Relaxed structures from a DFT study of interstitial H in amorphous In-Zn oxide (In:Zn = 2:1)

They can include metastable forms and reference structures, such as a clean host or a free molecule. Learned potentials proposed many of the starting structures, and made any amorphous part.

A periodic cell (HIn48O96Zn24, charge +1), relaxed in r2SCAN:
169
Lattice="13.0828 0 0 0 13.0828 0 0 0 13.0828" pbc="T T T"
In 8.292 7.699 0.044
Zn 9.692 3.763 0.195
O 5.038 11.447 0.229
O 6.068 7.958 0.421
O 10.512 1.935 0.463
O 0.083 7.896 0.596
O 5.453 1.203 0.653
O 0.361 3.034 0.654
O 3.276 8.931 0.82
O 8.053 12.986 0.818
O 3.058 3.269 0.885
O 11.032 5.017 0.957
O 8.109 9.693 0.967
O 0.396 11.093 1.013
O 2.309 0.175 1.085
O 8.107 2.964 1.161
O 10.32 7.869 1.161
In 6.043 9.959 1.175
O 10.687 10.797 1.16
O 5.382 5.313 1.276
Zn 4.224 12.903 1.432
Zn 1.784 1.942 1.621
O 8.028 6.296 1.67
O 1.218 5.413 1.95
In 3.365 5.122 2.037
In 6.978 1.181 2.106
In 7.074 4.394 2.194
In 12.683 4.118 2.295
Zn 1.8 11.79 2.293
Zn 10.157 1.655 2.354
Zn 0.346 7.191 2.404
In 5.863 7.153 2.396
In 10.058 6.22 2.504
In 9.693 9.457 2.475
In 12.025 11.543 2.488
O 3.469 10.945 2.669
In 3.053 8.872 2.992
O 3.877 6.955 3.091
O 6.033 9.189 3.118
O 5.119 0.14 3.226
O 11.211 3.055 3.173
O 11.137 0.141 3.326
O 0.975 2.262 3.409
O 12.068 6.052 3.436
O 6.314 2.769 3.478
O 1.056 8.598 3.486
O 8.614 1.147 3.627
O 3.678 3.872 3.729
O 8.638 10.881 3.669
O 0.538 11.993 3.798
O 9.075 4.849 3.865
O 6.369 5.709 3.864
O 11.379 9.935 3.887
O 9.234 7.886 3.964
In 12.872 0.864 4.449
Zn 4.676 1.67 4.363
In 4.504 11.469 4.357
Zn 0.231 9.988 4.498
In 9.532 12.503 4.569
Zn 2.169 3.132 4.697
In 7.343 9.702 4.772
In 8.028 6.379 4.863
In 10.421 3.662 4.965
In 4.937 4.764 5.049
O 3.641 9.395 5.039
In 7.521 2.227 5.14
In 12.94 6.112 5.34
Zn 10.499 8.845 5.298
O 11.51 1.964 5.688
O 6.056 11.058 5.656
O 1.129 4.32 5.794
O 6.692 7.907 5.776
O 3.166 12.059 5.789
O 5.95 1.178 5.926
O 3.462 2.164 5.902
In 4.606 7.949 6.172
O 6.39 3.896 6.267
O 11.583 4.757 6.316
O 11.576 7.648 6.345
O 10.895 12.224 6.332
O 9.049 2.834 6.409
O 4.051 5.99 6.421
O 8.907 9.56 6.36
O 0.508 10.327 6.376
O 8.415 12.958 6.371
O 0.626 0.765 6.458
O 1.241 7.064 6.496
O 8.667 6.06 6.772
In 2.604 10.3 6.795
In 2.635 0.503 7.039
In 12.883 3.022 6.973
Zn 12.747 12.047 7.006
In 6.296 12.557 7.067
In 10.173 1.069 7.23
Zn 0.068 8.488 7.212
In 5.187 2.484 7.537
In 2.232 5.463 7.459
In 8.063 8.01 7.561
In 9.272 11.28 7.611
In 7.975 4.255 7.773
In 10.795 6.136 7.763
O 3.713 8.846 7.785
O 4.606 0.436 8.137
O 11.6 2.026 8.461
O 0.987 3.901 8.485
O 3.888 3.859 8.492
O 2.476 11.584 8.492
O 7.253 11.546 8.635
O 7.006 2.568 8.657
O 9.882 4.467 8.792
O 6.477 8.423 8.769
O 9.461 7.273 8.946
O 0.777 8.991 8.883
O 12.459 6.2 9.008
O 10.198 10.095 9.027
O 12.665 12.211 8.979
O 9.7 12.95 8.99
O 1.96 1.09 9.132
Zn 2.397 2.907 9.387
O 2.575 6.36 9.406
O 7.314 5.221 9.66
In 3.71 8.235 9.749
In 13.007 1.091 9.795
Zn 10.576 3.074 9.934
In 1.049 10.773 9.852
In 3.528 12.811 9.901
Zn 12.937 4.608 9.974
Zn 8.025 12.943 9.998
Zn 6.798 7.02 10.151
In 0.618 7.406 10.228
In 6.707 10.049 10.169
In 4.088 4.987 10.292
In 11.02 11.559 10.279
Zn 9.173 5.472 10.38
In 9.993 8.508 10.488
O 4.67 9.959 10.596
In 7.172 3.179 10.668
O 12.303 2.992 10.809
O 4.965 6.815 10.827
O 4.614 0.764 11.242
O 2.718 3.561 11.185
O 7.805 8.43 11.151
O 2.181 8.651 11.245
O 7.544 1.218 11.292
O 9.208 3.586 11.341
O 11.965 8.134 11.284
O 12.759 10.943 11.386
O 7.419 11.581 11.426
O 2.358 11.711 11.36
O 5.453 3.902 11.535
O 0.27 5.676 11.658
O 12.916 0.571 11.801
O 9.682 6.604 11.832
O 10.183 10.097 11.797
O 10.208 12.855 11.822
H 11.065 0.029 12.217
In 3.5 10.248 12.318
Zn 6.165 13.018 12.257
In 4.276 2.443 12.467
Zn 12.188 2.154 12.607
Zn 0.929 12.343 12.633
Zn 8.909 1.247 12.662
In 11.658 6.581 12.719
In 1.604 4.469 12.763
Zn 4.902 6.519 12.78
In 12.106 9.681 12.899
O 3.009 6.065 13.034
In 8.96 11.333 12.954
Zn 1.974 7.728 13.051

A periodic cell (HIn48O96Zn24, charge +1), relaxed in HSE06:
169
Lattice="13.0828 0 0 0 13.0828 0 0 0 13.0828" pbc="T T T"
In 8.292 7.694 0.059
Zn 9.673 3.766 0.196
O 5.046 11.423 0.246
O 6.069 7.956 0.44
O 10.51 1.95 0.456
O 0.362 3.056 0.646
O 0.051 7.912 0.598
O 5.463 1.204 0.653
O 3.242 8.962 0.811
O 8.066 12.988 0.807
O 3.063 3.279 0.872
O 11.021 5.036 0.958
O 8.113 9.696 0.963
O 0.361 11.12 1.007
O 2.319 0.179 1.087
O 8.095 2.984 1.183
O 10.288 7.86 1.183
In 6.06 9.949 1.18
O 10.68 10.786 1.168
O 5.369 5.321 1.287
Zn 4.234 12.899 1.433
Zn 1.787 1.954 1.618
O 8.018 6.283 1.673
In 3.352 5.144 2.041
O 1.206 5.415 1.961
In 6.996 1.195 2.088
In 7.04 4.399 2.19
In 12.66 4.146 2.263
Zn 1.786 11.796 2.279
Zn 10.181 1.659 2.359
Zn 0.332 7.205 2.41
In 5.866 7.153 2.405
In 10.043 6.219 2.512
In 9.689 9.454 2.479
In 12.008 11.537 2.494
O 3.444 10.939 2.7
In 3.053 8.879 2.993
O 3.882 6.983 3.061
O 6.061 9.184 3.113
O 5.127 0.118 3.229
O 11.225 3.073 3.176
O 11.136 0.136 3.338
O 0.995 2.224 3.416
O 12.061 6.06 3.443
O 6.315 2.759 3.477
O 1.069 8.609 3.475
O 8.609 1.144 3.624
O 3.666 3.937 3.74
O 8.657 10.866 3.693
O 0.521 11.991 3.788
O 9.103 4.874 3.897
O 6.375 5.713 3.873
O 11.385 9.922 3.878
O 9.217 7.89 3.969
Zn 4.705 1.633 4.38
In 4.501 11.458 4.36
In 12.883 0.858 4.451
Zn 0.24 9.996 4.492
In 9.523 12.506 4.567
Zn 2.175 3.139 4.685
In 7.345 9.701 4.781
In 8.028 6.386 4.872
In 10.433 3.66 4.968
In 7.524 2.233 5.131
In 4.943 4.772 5.058
O 3.654 9.386 5.056
In 12.918 6.094 5.345
Zn 10.493 8.839 5.294
O 6.065 11.069 5.638
O 11.533 1.97 5.686
O 1.116 4.309 5.795
O 6.69 7.917 5.786
O 3.212 12.052 5.825
O 5.98 1.179 5.949
O 3.476 2.149 5.878
In 4.613 7.954 6.195
O 6.388 3.892 6.264
O 11.573 4.755 6.326
O 11.568 7.638 6.349
O 10.896 12.226 6.332
O 0.642 0.741 6.445
O 9.054 2.823 6.39
O 4.044 6 6.412
O 8.905 9.562 6.372
O 0.54 10.319 6.376
O 8.425 12.939 6.367
O 1.219 7.04 6.484
O 8.648 6.068 6.781
In 2.626 10.305 6.811
In 2.645 0.514 7.022
In 12.879 3.033 6.973
Zn 12.756 12.039 7.004
In 6.294 12.547 7.062
In 10.188 1.059 7.215
Zn 0.081 8.482 7.201
In 2.224 5.473 7.447
In 5.208 2.478 7.541
In 8.08 8.014 7.565
In 9.267 11.287 7.611
In 7.981 4.262 7.769
In 10.802 6.141 7.777
O 3.709 8.838 7.802
O 4.599 0.446 8.136
O 11.608 2.018 8.444
O 3.909 3.832 8.491
O 0.992 3.909 8.47
O 2.481 11.576 8.51
O 7.239 11.551 8.631
O 7.016 2.591 8.652
O 9.88 4.474 8.784
O 6.513 8.434 8.774
O 9.478 7.285 8.947
O 0.74 8.992 8.893
O 12.456 6.195 9.021
O 10.15 10.108 9.049
O 12.661 12.206 8.983
O 9.702 12.953 8.973
O 1.944 1.099 9.121
Zn 2.396 2.916 9.38
O 2.589 6.339 9.385
O 7.32 5.226 9.656
In 12.996 1.084 9.783
In 3.693 8.206 9.761
In 1.048 10.768 9.847
Zn 10.577 3.081 9.919
In 3.497 12.841 9.895
Zn 12.968 4.609 9.984
Zn 8.03 12.932 9.99
Zn 6.786 7.025 10.151
In 0.588 7.416 10.232
In 6.71 10.043 10.175
In 4.101 4.967 10.271
In 11.022 11.546 10.271
Zn 9.168 5.476 10.381
In 9.976 8.511 10.503
O 4.691 9.886 10.627
In 7.181 3.179 10.658
O 12.3 2.984 10.787
O 4.955 6.786 10.825
O 2.72 3.58 11.18
O 7.805 8.426 11.169
O 2.165 8.624 11.227
O 4.579 0.749 11.262
O 7.548 1.219 11.277
O 9.2 3.588 11.335
O 11.945 8.135 11.291
O 12.757 10.931 11.371
O 7.423 11.573 11.422
O 2.365 11.69 11.351
O 5.453 3.868 11.508
O 0.267 5.685 11.672
O 12.91 0.568 11.783
O 9.676 6.608 11.843
O 10.187 10.1 11.802
O 10.225 12.843 11.81
H 11.087 0.021 12.181
In 3.517 10.245 12.311
Zn 6.168 13.024 12.251
In 4.28 2.443 12.469
Zn 8.93 1.226 12.639
Zn 12.198 2.16 12.595
Zn 0.932 12.342 12.618
In 11.648 6.593 12.723
In 1.616 4.481 12.761
Zn 4.879 6.54 12.789
In 12.1 9.697 12.893
In 8.962 11.327 12.951
O 2.992 6.079 13.064
Zn 1.954 7.747 13.05

A periodic cell (HIn48O96Zn24, net moment 1 μB), relaxed in r2SCAN:
169
Lattice="13.0828 0 0 0 13.0828 0 0 0 13.0828" pbc="T T T"
In 8.286 7.725 0.034
Zn 9.705 3.709 0.18
O 4.993 11.427 0.255
O 6.051 7.971 0.412
O 10.528 1.904 0.459
O 0.329 2.976 0.626
O 0.072 7.847 0.579
O 5.447 1.188 0.654
O 3.227 8.895 0.83
O 3.045 3.24 0.886
O 11.022 5.005 0.933
O 8.104 12.974 0.888
O 8.111 9.695 0.968
O 0.411 11.045 1.03
O 2.31 0.145 1.114
O 8.125 2.984 1.192
O 10.333 7.87 1.164
In 6.059 9.977 1.184
O 10.686 10.796 1.172
O 5.394 5.301 1.28
Zn 4.222 12.898 1.444
Zn 1.758 1.911 1.606
O 8.012 6.333 1.683
O 1.207 5.373 1.92
In 3.365 5.103 2.019
In 6.997 1.194 2.08
In 7.093 4.403 2.223
Zn 10.146 1.619 2.34
In 12.662 4.081 2.255
Zn 1.809 11.758 2.306
Zn 0.334 7.155 2.384
In 5.863 7.155 2.388
In 10.058 6.219 2.483
In 9.691 9.456 2.472
In 12.03 11.538 2.479
O 3.464 10.899 2.691
In 3.032 8.839 2.998
O 11.174 3.052 3.141
O 3.874 6.934 3.078
O 6.044 9.186 3.123
O 5.111 0.109 3.235
O 11.145 0.132 3.326
O 0.958 2.242 3.406
O 12.065 6.021 3.421
O 6.306 2.749 3.485
O 1.036 8.541 3.506
O 8.621 1.141 3.631
O 3.66 3.874 3.723
O 8.633 10.866 3.675
O 9.064 4.86 3.846
O 0.537 11.964 3.803
O 6.36 5.711 3.873
O 11.376 9.93 3.888
O 9.241 7.886 3.968
Zn 4.681 1.63 4.37
In 4.504 11.44 4.369
In 12.875 0.833 4.459
Zn 0.218 9.961 4.493
In 9.535 12.487 4.559
Zn 2.162 3.109 4.683
In 7.344 9.707 4.791
In 10.406 3.653 4.936
In 8.028 6.389 4.855
In 4.932 4.742 5.043
O 3.633 9.36 5.045
In 7.509 2.175 5.147
In 12.951 6.106 5.317
Zn 10.496 8.85 5.3
O 11.514 1.969 5.664
O 6.043 11.041 5.684
O 1.141 4.301 5.805
O 6.697 7.908 5.779
O 3.128 12.026 5.767
O 5.939 1.141 5.948
O 3.456 2.137 5.887
In 4.614 7.931 6.184
O 6.37 3.868 6.266
O 11.582 4.753 6.277
O 11.579 7.634 6.324
O 10.902 12.213 6.309
O 8.41 12.954 6.336
O 9.038 2.837 6.384
O 4.051 5.973 6.419
O 8.922 9.557 6.382
O 0.492 10.297 6.375
O 0.619 0.74 6.457
O 1.246 7.045 6.488
O 8.648 6.053 6.769
In 2.588 10.269 6.794
In 2.636 0.471 7.025
In 12.878 3.025 6.963
Zn 12.734 12.02 7.017
In 6.339 12.532 7.112
In 10.17 1.08 7.191
Zn 0.062 8.459 7.217
In 5.168 2.457 7.542
In 2.229 5.44 7.463
In 8.056 8.008 7.568
In 9.305 11.287 7.644
In 10.78 6.117 7.722
In 7.95 4.247 7.767
O 3.712 8.831 7.786
O 4.615 0.396 8.141
O 11.622 2.019 8.428
O 3.862 3.848 8.48
O 0.943 3.904 8.519
O 2.461 11.565 8.479
O 7.307 11.457 8.621
O 6.966 2.597 8.666
O 9.881 4.403 8.716
O 6.45 8.363 8.767
O 12.518 6.207 8.904
O 9.498 7.283 8.917
O 0.798 8.968 8.874
O 9.703 13.008 8.903
O 12.669 12.186 8.991
O 1.988 1.086 9.077
O 10.251 10.149 9.089
Zn 2.366 2.906 9.392
O 2.59 6.344 9.396
In 13.037 1.08 9.745
O 7.412 5.214 9.708
In 3.74 8.206 9.745
Zn 10.575 3.009 9.915
In 1.041 10.749 9.851
In 3.512 12.788 9.894
Zn 12.818 4.602 9.976
In 6.695 10.037 10.147
Zn 6.831 6.99 10.17
In 0.654 7.379 10.22
Zn 8.257 12.898 10.213
In 4.077 4.964 10.296
Zn 9.295 5.414 10.377
In 11.053 11.608 10.388
H 11.176 5.277 10.482
In 10.013 8.514 10.469
O 4.665 9.925 10.593
In 7.181 3.164 10.685
O 12.305 2.925 10.806
O 4.984 6.78 10.825
O 7.812 8.437 11.125
O 4.56 0.754 11.249
O 2.722 3.534 11.184
O 11.984 8.081 11.247
O 2.202 8.598 11.244
O 9.226 3.533 11.324
O 2.374 11.651 11.344
O 7.489 1.224 11.355
O 12.784 10.897 11.424
O 5.449 3.896 11.534
O 7.3 11.536 11.475
O 0.314 5.659 11.637
O 9.88 12.77 11.623
O 0.055 0.574 11.729
O 9.642 6.613 11.849
O 10.205 10.002 11.868
Zn 6.118 13.008 12.223
In 3.504 10.197 12.324
In 4.275 2.433 12.468
Zn 8.977 1.157 12.636
Zn 12.183 1.971 12.581
Zn 0.936 12.265 12.632
In 11.651 6.536 12.671
In 1.589 4.415 12.756
Zn 4.914 6.492 12.778
In 12.09 9.627 12.923
In 8.962 11.332 12.926
O 3.019 6.016 13.022
Zn 1.969 7.673 13.041

A periodic cell (HIn48O96Zn24, net moment 1 μB), relaxed in HSE06:
169
Lattice="13.0828 0 0 0 13.0828 0 0 0 13.0828" pbc="T T T"
Zn 2.006 7.712 0.005
In 8.303 7.691 0.038
Zn 9.677 3.702 0.171
O 5.023 11.406 0.275
O 6.067 7.955 0.423
O 10.513 1.905 0.454
O 0.066 7.873 0.549
O 0.336 2.977 0.619
O 5.452 1.182 0.659
O 3.238 8.95 0.837
O 3.055 3.243 0.879
O 11.023 5.002 0.931
O 8.093 12.946 0.884
O 8.133 9.66 0.966
O 0.372 11.075 1.03
O 2.319 0.14 1.103
O 8.113 2.982 1.211
O 10.339 7.833 1.168
In 6.092 9.956 1.184
O 10.68 10.776 1.197
O 5.389 5.301 1.287
Zn 4.234 12.88 1.454
Zn 1.763 1.908 1.606
O 8.025 6.302 1.674
O 1.201 5.369 1.893
In 3.368 5.115 2.028
In 7.009 1.194 2.07
In 12.65 4.088 2.228
In 7.072 4.397 2.214
Zn 10.159 1.621 2.348
Zn 1.79 11.766 2.302
Zn 0.333 7.162 2.382
In 5.87 7.152 2.391
In 10.061 6.195 2.495
In 9.696 9.428 2.479
In 12.01 11.527 2.505
O 3.44 10.912 2.728
O 3.882 6.955 3.043
In 3.055 8.857 3.009
O 11.196 3.055 3.146
O 6.07 9.177 3.116
O 5.115 0.099 3.242
O 11.141 0.122 3.34
O 0.974 2.206 3.409
O 12.087 6.017 3.426
O 6.312 2.741 3.487
O 1.065 8.541 3.49
O 8.614 1.132 3.633
O 3.655 3.919 3.734
O 8.663 10.84 3.696
O 0.521 11.956 3.808
O 9.094 4.87 3.88
O 6.374 5.712 3.869
O 11.395 9.896 3.885
O 9.266 7.862 3.96
Zn 4.707 1.623 4.376
In 4.496 11.461 4.379
In 12.877 0.827 4.455
Zn 0.236 9.954 4.492
In 9.523 12.486 4.563
Zn 2.171 3.103 4.67
In 8.033 6.401 4.843
In 7.334 9.728 4.797
In 10.406 3.625 4.937
In 4.949 4.753 5.04
In 7.511 2.17 5.144
O 3.643 9.358 5.064
In 12.937 6.064 5.328
Zn 10.491 8.841 5.306
O 11.516 1.957 5.663
O 6.034 11.054 5.685
O 1.134 4.272 5.806
O 6.703 7.924 5.776
O 3.136 12.027 5.789
O 3.465 2.13 5.882
O 5.957 1.137 5.962
In 4.635 7.95 6.2
O 6.352 3.853 6.269
O 11.573 4.727 6.291
O 11.556 7.6 6.35
O 10.897 12.204 6.316
O 8.415 12.935 6.339
O 0.622 0.731 6.45
O 9.033 2.826 6.386
O 4.054 5.996 6.39
O 8.918 9.562 6.392
O 0.515 10.267 6.39
O 1.169 6.967 6.573
O 8.593 6.045 6.769
In 2.608 10.28 6.798
In 2.634 0.485 7.012
In 12.887 3.003 6.955
Zn 12.733 12.006 7.016
In 6.339 12.533 7.117
In 10.177 1.069 7.186
Zn 0.057 8.457 7.226
In 2.283 5.42 7.442
In 5.16 2.449 7.531
In 10.657 6.079 7.634
In 8.042 8.025 7.561
In 9.299 11.297 7.649
In 7.918 4.226 7.77
O 3.686 8.81 7.794
O 4.588 0.407 8.138
O 11.638 2.02 8.412
O 3.853 3.858 8.466
O 0.937 3.962 8.494
O 2.457 11.547 8.496
O 7.3 11.472 8.63
O 6.945 2.58 8.664
O 9.841 4.447 8.76
O 6.449 8.384 8.766
O 9.495 7.301 8.895
O 0.73 8.916 8.931
O 9.714 13.016 8.897
O 12.665 12.157 9
O 1.949 1.099 9.071
O 12.24 6.157 9.145
O 10.18 10.167 9.136
Zn 2.36 2.913 9.37
O 2.574 6.341 9.403
In 12.999 1.054 9.742
O 7.3 5.198 9.656
In 3.785 8.205 9.748
H 11.739 6.657 9.817
In 1.044 10.724 9.842
Zn 10.544 3.034 9.89
In 3.477 12.815 9.888
Zn 13 4.498 10.069
Zn 6.797 6.997 10.149
In 6.711 10.039 10.151
Zn 8.268 12.869 10.21
In 4.085 4.941 10.294
In 0.787 7.371 10.305
Zn 9.138 5.42 10.389
In 11.07 11.578 10.398
In 9.963 8.519 10.477
O 4.699 9.897 10.614
In 7.158 3.121 10.675
O 12.229 2.913 10.809
O 4.965 6.753 10.823
O 11.962 7.947 11.139
O 7.809 8.412 11.133
O 2.691 3.558 11.172
O 4.536 0.731 11.266
O 7.505 1.202 11.349
O 9.182 3.565 11.313
O 2.263 8.593 11.257
O 2.376 11.632 11.333
O 12.789 10.833 11.408
O 5.431 3.845 11.516
O 7.319 11.506 11.486
O 0.3 5.636 11.644
O 9.885 12.711 11.626
O 0.014 0.543 11.712
O 9.66 6.58 11.82
O 10.239 9.942 11.911
Zn 6.132 12.998 12.233
In 3.543 10.221 12.321
In 4.269 2.409 12.477
Zn 8.987 1.105 12.64
Zn 12.182 1.963 12.585
Zn 0.955 12.272 12.624
In 11.632 6.561 12.708
In 1.608 4.427 12.79
Zn 4.91 6.501 12.787
In 8.971 11.298 12.933
O 3.014 6.033 13.041
In 12.099 9.649 12.952

A periodic cell (HIn48O96Zn24, charge -1), relaxed in r2SCAN:
169
Lattice="13.0828 0 0 0 13.0828 0 0 0 13.0828" pbc="T T T"
In 8.26 7.797 0.067
Zn 9.704 3.712 0.194
O 4.958 11.426 0.236
O 6.018 8 0.441
O 10.543 1.913 0.459
O 0.014 7.744 0.498
O 0.341 2.975 0.6
O 5.454 1.182 0.657
O 3.142 8.89 0.799
O 3.062 3.234 0.891
O 11.011 5.024 0.92
O 8.147 13.013 0.92
O 8.06 9.755 0.998
O 0.402 11 1.036
O 2.305 0.148 1.114
O 8.125 3.002 1.215
O 10.297 7.963 1.22
In 6.007 10.001 1.218
O 10.666 10.829 1.181
O 5.404 5.31 1.305
Zn 4.212 12.904 1.438
Zn 1.765 1.913 1.611
O 7.987 6.382 1.724
O 1.204 5.361 1.926
In 3.367 5.117 2.034
In 7.002 1.208 2.09
In 12.645 4.091 2.22
Zn 10.153 1.606 2.335
In 7.106 4.422 2.253
Zn 0.285 7.145 2.321
Zn 1.809 11.746 2.279
In 10.059 6.266 2.443
In 5.867 7.165 2.416
In 9.656 9.515 2.504
In 12.033 11.543 2.471
O 3.473 10.884 2.66
In 2.979 8.833 2.958
O 11.177 3.053 3.126
O 3.871 6.957 3.088
O 5.116 0.086 3.233
O 6.027 9.201 3.151
O 11.156 0.135 3.337
O 0.964 2.231 3.403
O 12.04 6.034 3.399
O 0.978 8.55 3.44
O 6.306 2.745 3.514
O 8.635 1.154 3.643
O 3.652 3.885 3.724
O 8.599 10.909 3.703
O 9.083 4.893 3.827
O 0.548 11.961 3.788
O 6.35 5.704 3.904
O 11.346 9.974 3.922
O 9.166 7.962 4.02
Zn 4.68 1.582 4.39
In 4.504 11.398 4.356
In 12.891 0.827 4.465
Zn 0.201 9.96 4.478
In 9.549 12.5 4.579
Zn 2.159 3.114 4.678
In 7.358 9.684 4.81
In 10.413 3.665 4.919
In 8.03 6.391 4.864
O 3.583 9.354 5.009
In 4.949 4.674 5.065
In 7.522 2.154 5.173
In 12.928 6.124 5.29
Zn 10.473 8.87 5.327
O 11.532 1.982 5.659
O 6.037 11.018 5.685
O 1.118 4.322 5.768
O 6.667 7.896 5.79
O 3.154 12.018 5.77
O 3.453 2.127 5.872
O 5.938 1.126 5.958
In 4.561 7.892 6.103
O 6.399 3.844 6.294
O 11.569 4.774 6.268
O 11.572 7.646 6.316
O 10.902 12.226 6.33
O 8.41 12.981 6.344
O 9.061 2.851 6.379
O 4.033 5.934 6.398
O 1.273 7.088 6.389
O 8.905 9.57 6.427
O 0.49 10.304 6.353
O 0.628 0.707 6.459
O 8.649 6.058 6.777
In 2.581 10.261 6.789
In 2.648 0.464 7.027
In 12.87 3.062 6.959
Zn 12.74 12.017 7.021
In 6.342 12.505 7.104
In 10.18 1.106 7.211
Zn 0.069 8.453 7.182
In 2.184 5.48 7.43
In 5.225 2.426 7.58
In 8.019 7.994 7.579
O 3.736 8.823 7.736
In 9.32 11.301 7.674
In 8 4.253 7.792
In 10.817 6.134 7.768
O 4.631 0.374 8.149
O 11.64 2.046 8.426
O 3.942 3.798 8.507
O 1.016 3.887 8.472
O 2.462 11.559 8.472
O 7.312 11.46 8.627
O 7.038 2.574 8.674
O 9.914 4.437 8.751
O 12.638 6.193 8.8
O 6.42 8.354 8.791
O 0.852 8.981 8.812
O 9.496 7.311 8.91
O 9.706 13.032 8.912
O 12.676 12.171 9.001
O 2.004 1.071 9.088
O 10.261 10.184 9.134
O 2.663 6.345 9.337
Zn 2.415 2.893 9.377
In 13.051 1.075 9.732
O 7.408 5.215 9.713
In 3.792 8.207 9.7
In 1.04 10.734 9.846
In 3.52 12.758 9.897
Zn 10.661 3.101 9.964
Zn 12.908 4.623 9.967
In 6.678 10.06 10.148
Zn 6.854 6.996 10.201
In 0.672 7.397 10.152
Zn 8.264 12.915 10.221
In 4.122 4.966 10.274
Zn 9.302 5.411 10.45
In 11.088 11.62 10.445
In 9.968 8.53 10.481
O 4.634 9.98 10.552
In 7.201 3.164 10.69
O 12.419 2.9 10.783
O 4.996 6.788 10.847
H 11.195 5.146 10.915
O 7.767 8.495 11.132
O 4.55 0.751 11.247
O 2.769 3.525 11.173
O 11.957 8.036 11.169
O 2.226 8.585 11.195
O 9.224 3.5 11.347
O 2.342 11.656 11.344
O 7.476 1.224 11.371
O 12.783 10.778 11.435
O 5.477 3.904 11.549
O 7.286 11.556 11.483
O 0.502 5.692 11.562
O 9.858 12.766 11.628
O 12.971 0.449 11.703
O 9.537 6.691 11.896
O 10.177 9.987 11.906
Zn 6.103 13.011 12.212
In 3.474 10.182 12.302
In 11.644 6.348 12.426
In 4.296 2.438 12.465
Zn 8.985 1.176 12.63
Zn 12.196 1.96 12.559
Zn 0.85 12.188 12.609
In 1.637 4.401 12.746
Zn 4.921 6.496 12.796
In 12.019 9.515 12.942
In 8.942 11.351 12.941
Zn 1.927 7.634 12.979
O 3.041 6.016 13.062
